Relaxed surfaces of Nb3Ga (Pm-3n)

Miller indices refer to the conventional cell with roughly a = 5.1 Å. A slab's termination, or an adsorbate's site, needn't be the most stable one. Unless it was free, the lattice is the bulk crystal's, which may come from another functional.

A (100) slab (12 Ga and 36 Nb atoms), relaxed in PBEsol with the first 18 atoms held:
48
Lattice="5.1215 0 0 0 10.243 0 0 0 30.1445" pbc="T T F"
Nb 2.561 0 12.512
Nb 2.561 5.122 12.512
Ga 0 0 13.792
Nb 1.28 2.561 13.792
Nb 3.841 2.561 13.792
Ga 0 5.122 13.792
Nb 1.28 7.682 13.792
Nb 3.841 7.682 13.792
Nb 2.561 0 15.072
Nb 2.561 5.122 15.072
Nb 0 1.28 16.353
Ga 2.561 2.561 16.353
Nb 0 3.841 16.353
Nb 0 6.402 16.353
Ga 2.561 7.682 16.353
Nb 0 8.963 16.353
Nb 2.561 0 17.633
Nb 2.561 5.122 17.633
Nb 2.561 0 7.494
Ga 0 0 8.671
Ga 0 5.122 8.669
Nb 1.329 2.515 8.781
Nb 3.793 2.515 8.781
Nb 1.329 7.728 8.781
Nb 3.793 7.728 8.781
Nb 2.561 5.122 9.742
Nb 2.561 0 9.918
Nb 0 1.305 11.231
Nb 0 3.872 11.209
Nb 0 6.371 11.209
Nb 0 8.938 11.231
Ga 2.561 2.581 11.273
Ga 2.561 7.662 11.273
Ga 0 0 18.857
Nb 1.279 2.518 18.924
Nb 3.843 2.518 18.924
Ga 0 5.122 18.86
Nb 1.279 7.725 18.924
Nb 3.843 7.725 18.924
Nb 2.561 5.122 20.21
Nb 2.561 0 20.344
Nb 0 1.236 21.318
Nb 0 9.007 21.318
Nb 0 3.878 21.365
Nb 0 6.365 21.365
Ga 2.561 2.585 21.489
Ga 2.561 7.658 21.489
Nb 2.561 5.122 22.614

A (100) slab (6 Ga and 18 Nb atoms), relaxed in PBEsol with the first 8 atoms held:
24
Lattice="5.1215 0 0 0 5.1215 0 0 0 28.8641" pbc="T T F"
Nb 1.28 0 12.512
Nb 3.841 0 12.512
Ga 2.561 2.561 12.512
Nb 0 2.561 13.792
Ga 0 0 15.072
Nb 2.561 1.28 15.072
Nb 2.561 3.841 15.072
Nb 0 2.561 16.353
Ga 2.561 2.561 7.447
Nb 1.236 0 7.559
Nb 3.886 0 7.559
Nb 0 2.561 8.547
Nb 2.561 1.281 9.946
Nb 2.561 3.84 9.946
Ga 0 0 10.017
Nb 0 2.561 11.258
Nb 1.284 0 17.64
Nb 3.837 0 17.64
Ga 2.561 2.561 17.6
Nb 0 2.561 18.981
Nb 2.561 1.321 20.12
Nb 2.561 3.801 20.12
Ga 0 0 20.221
Nb 0 2.561 21.375

A (111) slab (16 Ga and 48 Nb atoms), relaxed in PBEsol:
64
Lattice="7.2429 0 0 0 12.5451 0 0 0 26.6076" pbc="T T F"
Ga 7.241 12.54 7.654
Nb 4.314 0.55 8.281
Nb 1.922 2.263 8.302
Nb 4.629 3.393 8.305
Nb 0.629 6.832 8.336
Nb 5.632 8.593 8.302
Nb 0.998 9.744 8.309
Ga -0.001 4.179 8.973
Ga 3.622 10.455 8.999
Nb 1.851 0.073 9.62
Nb 6.248 1.557 9.625
Nb 2.797 4.638 9.591
Nb 5.441 6.378 9.592
Nb 2.62 7.807 9.601
Nb 6.381 10.911 9.636
Ga 3.62 2.086 10.483
Ga 0 8.371 10.504
Nb 5.377 4.197 11.035
Nb 0.933 5.792 11.038
Nb 4.539 8.836 11.047
Nb 0.931 2.578 11.053
Nb 1.772 10.453 11.07
Nb 4.552 12.057 11.066
Ga 0.008 0 11.856
Ga 3.615 6.273 11.85
Nb 2.719 0.469 12.59
Nb 5.465 2.101 12.589
Nb 2.675 3.694 12.561
Nb 6.306 6.757 12.584
Nb 1.873 8.371 12.585
Nb 6.317 9.967 12.611
Ga 7.234 4.188 13.299
Ga 3.63 10.448 13.308
Nb 0.903 1.622 14.018
Nb 4.547 4.668 13.997
Nb 1.748 6.265 14.023
Nb 4.559 7.879 14.023
Nb 0.947 10.942 14.047
Nb 5.399 12.535 14.019
Ga 3.614 2.09 14.751
Ga 0.006 8.363 14.757
Nb 6.312 2.578 15.541
Nb 1.85 4.183 15.537
Nb 6.325 5.8 15.561
Nb 2.688 8.844 15.569
Nb 5.487 10.439 15.573
Nb 2.691 12.058 15.554
Ga 0.001 0.005 16.124
Ga 3.622 6.265 16.104
Nb 4.616 0.534 16.983
Nb 1.77 2.017 16.987
Nb 4.484 3.725 16.972
Nb 1.001 6.829 17.007
Nb 5.424 8.258 17.015
Nb 0.825 9.998 17.017
Ga 0 4.181 17.608
Ga 3.622 10.457 17.634
Nb 6.55 1.541 18.327
Nb 2.623 4.892 18.299
Nb 5.232 6.043 18.306
Nb 2.993 7.804 18.272
Nb 6.236 11.243 18.303
Nb 1.699 12.373 18.305
Ga 3.623 2.096 18.954

A (211) slab (10 Ga and 30 Nb atoms), relaxed in PBEsol:
40
Lattice="7.2429 0 0 0 8.8707 0 0 0 24.1888" pbc="T T F"
Nb 1.009 2.313 7.668
Nb 6.234 6.748 7.668
Ga 3.637 1.385 7.995
Nb 5.516 3.497 8
Ga 3.606 5.82 7.995
Nb 1.727 7.932 8
Nb 6.475 0.77 8.513
Nb 0.768 5.205 8.513
Nb 2.685 3.685 9.458
Nb 4.558 8.12 9.458
Nb 1.768 0.713 9.94
Nb 5.475 5.149 9.94
Ga 0.018 2.955 10.116
Ga 7.225 7.39 10.116
Nb 4.556 2.24 10.507
Nb 2.687 6.675 10.507
Nb 6.305 0.728 11.573
Nb 0.938 5.163 11.573
Ga 3.621 0 12.094
Nb 1.886 2.218 12.094
Ga 3.621 4.435 12.094
Nb 5.357 6.653 12.094
Nb 6.305 3.707 12.616
Nb 0.938 8.143 12.616
Nb 4.556 2.195 13.682
Nb 2.687 6.631 13.682
Ga 0.018 1.48 14.073
Ga 7.225 5.916 14.073
Nb 1.768 3.722 14.249
Nb 5.475 8.157 14.249
Nb 2.685 0.751 14.73
Nb 4.558 5.186 14.73
Nb 6.475 3.665 15.675
Nb 0.768 8.101 15.675
Nb 5.516 0.938 16.189
Ga 3.637 3.051 16.194
Nb 1.727 5.374 16.189
Ga 3.606 7.486 16.194
Nb 1.009 2.123 16.52
Nb 6.234 6.558 16.52

A (210) slab (20 Ga and 60 Nb atoms), relaxed in PBEsol:
80
Lattice="5.1215 0 0 0 22.904 0 0 0 26.232" pbc="T T F"
Ga 0 22.796 7.63
Nb 0 4.614 8.174
Nb 0 16.096 8.155
Nb 2.561 0.39 8.541
Ga 2.561 3.326 8.49
Ga 2.561 14.816 8.481
Nb 2.561 6.154 8.62
Nb 2.561 11.794 8.59
Nb 2.561 17.616 8.637
Nb 1.363 9.156 8.714
Nb 3.759 9.156 8.714
Nb 1.336 20.615 8.717
Nb 3.786 20.615 8.717
Nb 0 2.292 9.103
Nb 0 13.827 9.17
Ga 0 6.866 9.715
Ga 0 18.318 9.734
Nb 0 11.42 10.126
Nb 0 0.039 10.329
Nb 2.561 13.118 10.74
Nb 2.561 1.687 10.793
Nb 1.291 4.576 10.774
Nb 3.831 4.576 10.774
Nb 2.561 7.447 10.766
Nb 1.288 16.013 10.781
Nb 3.834 16.013 10.781
Nb 2.561 18.892 10.79
Ga 2.561 10.306 10.917
Ga 2.561 21.771 10.924
Nb 0 9.128 11.424
Nb 0 20.578 11.442
Ga 0 2.323 11.974
Ga 0 13.726 11.951
Nb 0 6.838 12.552
Nb 0 18.296 12.569
Nb 2.561 14.348 13.05
Nb 1.276 0.02 13.132
Nb 3.846 0.02 13.132
Nb 2.561 2.896 13.079
Ga 2.561 5.726 13.116
Nb 1.276 11.432 13.1
Nb 3.846 11.432 13.1
Ga 2.561 17.178 13.116
Nb 2.561 8.556 13.153
Nb 2.561 20.008 13.182
Nb 0 4.614 13.68
Nb 0 16.06 13.663
Ga 0 9.129 14.258
Ga 0 20.63 14.281
Nb 0 2.324 14.808
Nb 0 13.778 14.79
Ga 2.561 1.146 15.315
Ga 2.561 12.585 15.308
Nb 2.561 9.765 15.439
Nb 2.561 15.464 15.442
Nb 2.561 4.005 15.466
Nb 1.291 6.876 15.458
Nb 3.831 6.876 15.458
Nb 1.288 18.343 15.451
Nb 3.834 18.343 15.451
Nb 2.561 21.238 15.492
Nb 0 11.413 15.903
Nb 0 0.032 16.106
Ga 0 4.586 16.517
Ga 0 16.038 16.498
Nb 0 9.16 17.129
Nb 0 20.529 17.062
Nb 1.363 2.296 17.518
Nb 3.759 2.296 17.518
Nb 1.336 13.741 17.515
Nb 3.786 13.741 17.515
Nb 2.561 5.298 17.612
Nb 2.561 16.74 17.595
Nb 2.561 22.562 17.642
Ga 2.561 8.126 17.742
Nb 2.561 11.062 17.691
Ga 2.561 19.54 17.751
Nb 0 6.838 18.058
Nb 0 18.26 18.077
Ga 0 11.56 18.602

A (110) slab (6 Ga and 18 Nb atoms), relaxed in PBEsol with the first 8 atoms held:
24
Lattice="5.1215 0 0 0 7.2429 0 0 0 24.739" pbc="T T F"
Ga 2.561 0 11.011
Ga 0 3.621 11.011
Nb 2.561 4.527 11.917
Nb 0 6.338 11.917
Nb 1.28 1.811 12.822
Nb 3.841 1.811 12.822
Nb 0 4.527 13.728
Nb 2.561 6.338 13.728
Ga 0 0.148 7.609
Ga 2.561 3.473 7.609
Nb 2.561 0.797 8.361
Nb 0 2.824 8.361
Nb 1.28 5.432 9.154
Nb 3.841 5.432 9.154
Nb 0 0.98 10.174
Nb 2.561 2.641 10.174
Ga 0 0.023 14.57
Ga 2.561 3.598 14.57
Nb 2.561 0.946 15.691
Nb 0 2.675 15.691
Nb 1.28 5.432 16.285
Nb 3.841 5.432 16.285
Nb 0 0.671 17.188
Nb 2.561 2.951 17.188

A (310) slab (28 Ga and 84 Nb atoms), relaxed in PBEsol:
112
Lattice="5.1215 0 0 0 32.3912 0 0 0 26.1169" pbc="T T F"
Nb 1.342 29.887 7.723
Nb 3.779 29.887 7.723
Nb 2.561 16.739 7.843
Nb 2.561 0.123 7.933
Nb 0 4.433 8.003
Ga 2.561 19.485 8.12
Nb 0 20.792 8.062
Ga 2.561 3.128 8.166
Ga 0 11.144 8.3
Ga 0 27.488 8.335
Nb 0 18.313 8.64
Nb 0 2.054 8.724
Nb 2.561 5.881 8.663
Nb 2.561 22.268 8.686
Nb 1.341 8.846 9.113
Nb 3.78 8.846 9.113
Nb 1.337 25.144 9.216
Nb 3.784 25.144 9.216
Nb 2.561 11.507 9.276
Nb 0 15.885 9.428
Nb 2.561 27.862 9.372
Nb 0 31.951 9.399
Ga 2.561 14.551 9.668
Ga 0 6.436 9.843
Ga 0 22.743 9.919
Ga 2.561 30.729 10.025
Nb 0 13.313 10.101
Nb 2.561 17.438 10.116
Nb 2.561 1.167 10.201
Nb 0 29.492 10.349
Nb 1.284 4.016 10.597
Nb 3.837 4.016 10.597
Nb 1.269 20.291 10.575
Nb 3.852 20.291 10.575
Nb 2.561 6.865 10.961
Nb 0 10.933 10.998
Nb 2.561 23.099 11.036
Nb 0 27.139 11.149
Ga 0 17.852 11.414
Ga 0 1.594 11.482
Ga 2.561 9.699 11.453
Ga 2.561 25.93 11.599
Nb 2.561 12.528 11.671
Nb 0 8.459 11.819
Nb 0 24.707 11.918
Nb 2.561 28.728 11.999
Nb 1.268 15.366 12.123
Nb 3.854 15.366 12.123
Nb 1.274 31.552 12.328
Nb 3.847 31.552 12.328
Nb 2.561 2.067 12.645
Nb 2.561 18.247 12.582
Nb 0 6.036 12.65
Nb 0 22.246 12.708
Ga 0 12.968 12.947
Ga 2.561 4.859 13.058
Ga 2.561 21.054 13.058
Ga 0 29.141 13.17
Nb 0 19.863 13.409
Nb 0 3.682 13.466
Nb 2.561 7.65 13.472
Nb 2.561 23.861 13.535
Nb 1.274 10.556 13.789
Nb 3.847 10.556 13.789
Nb 1.268 26.742 13.994
Nb 3.854 26.742 13.994
Nb 2.561 13.381 14.118
Nb 0 17.402 14.199
Nb 0 1.258 14.298
Nb 2.561 29.581 14.445
Ga 2.561 16.178 14.518
Ga 0 8.123 14.635
Ga 2.561 0.019 14.664
Ga 0 24.256 14.702
Nb 0 14.97 14.968
Nb 2.561 19.01 15.081
Nb 0 31.176 15.119
Nb 2.561 2.852 15.155
Nb 1.284 5.701 15.52
Nb 3.837 5.701 15.52
Nb 1.269 21.818 15.542
Nb 3.852 21.818 15.542
Nb 0 12.616 15.768
Nb 2.561 8.551 15.916
Nb 2.561 24.671 16.001
Nb 0 28.795 16.016
Ga 2.561 11.379 16.092
Ga 0 19.366 16.198
Ga 0 3.282 16.274
Ga 2.561 27.558 16.449
Nb 0 10.158 16.718
Nb 2.561 14.247 16.745
Nb 0 26.224 16.688
Nb 2.561 30.602 16.841
Nb 1.337 16.965 16.901
Nb 3.784 16.965 16.901
Nb 1.341 0.871 17.004
Nb 3.78 0.871 17.004
Nb 0 7.663 17.393
Nb 2.561 19.84 17.431
Nb 2.561 3.836 17.454
Nb 0 23.796 17.477
Ga 0 14.621 17.782
Ga 0 30.964 17.817
Ga 2.561 6.589 17.951
Ga 2.561 22.623 17.997
Nb 0 5.285 18.114
Nb 0 21.317 18.055
Nb 2.561 9.595 18.183
Nb 2.561 25.369 18.274
Nb 1.342 12.221 18.393
Nb 3.779 12.221 18.393

A (221) slab (24 Ga and 72 Nb atoms), relaxed in PBEsol:
96
Lattice="11.452 0 0 -4.5808 13.7424 0 0 0 25.023" pbc="T T F"
Nb 7.927 5.778 7.638
Ga -1.13 7.177 7.605
Nb 5.653 12.712 7.658
Nb 7.937 0.519 8.084
Nb 5.655 7.416 8.093
Nb -0.464 4.541 8.392
Nb 5.432 4.544 8.393
Ga 2.312 4.649 8.379
Nb -2.666 11.302 8.421
Nb 3.191 11.427 8.367
Ga 0.075 11.509 8.385
Nb 10.201 1.52 8.827
Nb 7.936 8.359 8.786
Nb 8.069 3.707 9.117
Nb 1.17 7.187 9.098
Nb 5.792 10.608 9.088
Nb 3.488 0.316 9.151
Ga 5.772 1.906 9.225
Ga 3.468 8.778 9.225
Nb 1.109 2.324 9.547
Nb -1.163 9.172 9.517
Nb -3.995 12.957 9.828
Nb 4.065 6.088 9.93
Nb 1.779 12.96 9.926
Nb -1.756 6.027 9.973
Ga 6.896 6.111 10.138
Ga 4.62 12.988 10.138
Nb 3.429 3.017 10.352
Nb 1.16 9.896 10.381
Nb -1.235 12.103 10.731
Nb 8.048 1.709 10.796
Nb 1.069 5.221 10.755
Nb 5.757 8.58 10.789
Ga 10.308 3.426 10.884
Ga 8.01 10.306 10.865
Nb 5.706 3.839 11.228
Nb 3.423 10.718 11.208
Nb 5.123 0.713 11.665
Ga 2.295 0.778 11.671
Nb 10.936 0.793 11.657
Ga 0.012 7.641 11.665
Nb 2.843 7.585 11.67
Nb 8.655 7.663 11.68
Nb 8.02 4.528 12.137
Nb 5.728 11.413 12.111
Nb 1.198 3.249 12.426
Nb -1.083 10.13 12.428
Ga 3.429 4.958 12.511
Ga 1.152 11.838 12.512
Nb 5.664 6.666 12.595
Nb 3.383 13.547 12.597
Nb -1.148 5.384 12.912
Nb -3.439 12.269 12.886
Nb 7.378 9.133 13.343
Nb 4.039 2.341 13.358
Ga 6.867 2.276 13.352
Nb 9.677 2.261 13.366
Nb 1.738 9.211 13.353
Ga 4.569 9.155 13.358
Nb 1.158 6.078 13.815
Nb -1.125 12.957 13.795
Ga 5.725 13.37 14.139
Nb 1.114 1.345 14.227
Ga 8.023 6.49 14.158
Nb -1.176 8.217 14.234
Nb 5.816 4.693 14.292
Nb 3.512 11.575 14.268
Nb 3.421 6.9 14.642
Nb 5.732 0.036 14.671
Ga -0.039 3.808 14.885
Ga -2.315 10.685 14.885
Nb 2.802 3.836 15.097
Nb 0.516 10.708 15.093
Nb 6.337 10.769 15.05
Nb 8.576 3.839 15.195
Nb 8.052 0.73 15.476
Nb 5.744 7.624 15.506
Ga 3.39 1.148 15.798
Ga 1.112 8.018 15.798
Nb 5.674 2.738 15.872
Nb -1.211 6.189 15.935
Nb 3.41 9.609 15.925
Nb -3.488 13.089 15.906
Nb 10.413 1.534 16.196
Nb 8.097 8.437 16.237
Ga 4.505 5.288 16.638
Nb 7.247 5.495 16.602
Ga 2.268 12.147 16.644
Nb -0.851 12.252 16.63
Nb 5.045 12.256 16.631
Nb 1.39 5.369 16.656
Nb 1.225 2.535 16.939
Nb -1.074 9.381 16.93
Nb -1.072 4.084 17.365
Ga 5.711 9.62 17.418
Nb -3.346 11.019 17.385

A (321) slab (16 Ga and 48 Nb atoms), relaxed in PBEsol with the first 24 atoms held:
64
Lattice="8.8707 0 0 2.9569 11.0637 0 0 0 25.388" pbc="T T F"
Nb 5.175 5.729 11.154
Nb 3.696 8.495 11.154
Nb 8.131 1.976 11.496
Nb 9.61 7.508 11.496
Ga 5.914 10.273 11.496
Ga 10.349 10.273 11.496
Nb 5.175 0.988 11.839
Nb 3.696 3.754 11.839
Nb 2.218 1.778 12.523
Nb 9.61 4.544 12.523
Nb 6.653 3.556 12.865
Ga 2.957 6.322 12.865
Ga 7.392 6.322 12.865
Nb 8.131 9.088 12.865
Nb 5.175 8.1 13.207
Nb 3.696 10.866 13.207
Nb 6.653 0.593 13.892
Nb 11.088 8.89 13.892
Ga 4.435 2.371 14.234
Ga 8.871 2.371 14.234
Nb 5.175 5.137 14.234
Nb 6.653 10.669 14.234
Nb 2.218 4.149 14.576
Nb 9.61 6.915 14.576
Ga 7.218 11.041 7.536
Ga 8.867 0.069 7.622
Nb 5.201 2.553 7.649
Nb 6.685 8.115 7.721
Nb 2.072 1.882 7.809
Nb 9.696 4.583 8.019
Nb 8.175 2.65 8.533
Nb 6.549 5.324 8.457
Nb 3.744 4.226 8.795
Ga 4.362 7.114 8.765
Nb 5.129 9.824 8.769
Ga 8.868 7.105 8.867
Nb 6.628 0.63 9.083
Nb 10.999 8.962 9.093
Nb 3.662 1.445 9.789
Nb 8.143 9.66 9.804
Nb 2.242 5.913 10.077
Nb 0.813 0.394 10.182
Ga 1.502 3.162 10.216
Ga 5.922 3.16 10.202
Nb 8.131 4.91 10.418
Nb 6.612 7.732 10.473
Nb 8.136 4.915 15.306
Nb 6.66 7.741 15.316
Ga 4.435 9.525 15.454
Nb 3.696 6.784 15.558
Ga 8.9 9.49 15.553
Nb 2.191 1.228 15.708
Nb 6.591 2.892 15.867
Nb 8.253 0.261 16.061
Nb 5.165 1.011 16.486
Nb 3.806 3.741 16.551
Nb 9.574 3.014 16.783
Ga 5.951 5.534 16.884
Ga 1.635 5.616 16.922
Nb 11.156 8.56 16.869
Nb 8.261 7.168 17.126
Nb 6.62 9.866 17.142
Nb 4.93 8.045 17.693
Nb 4.112 10.733 17.82
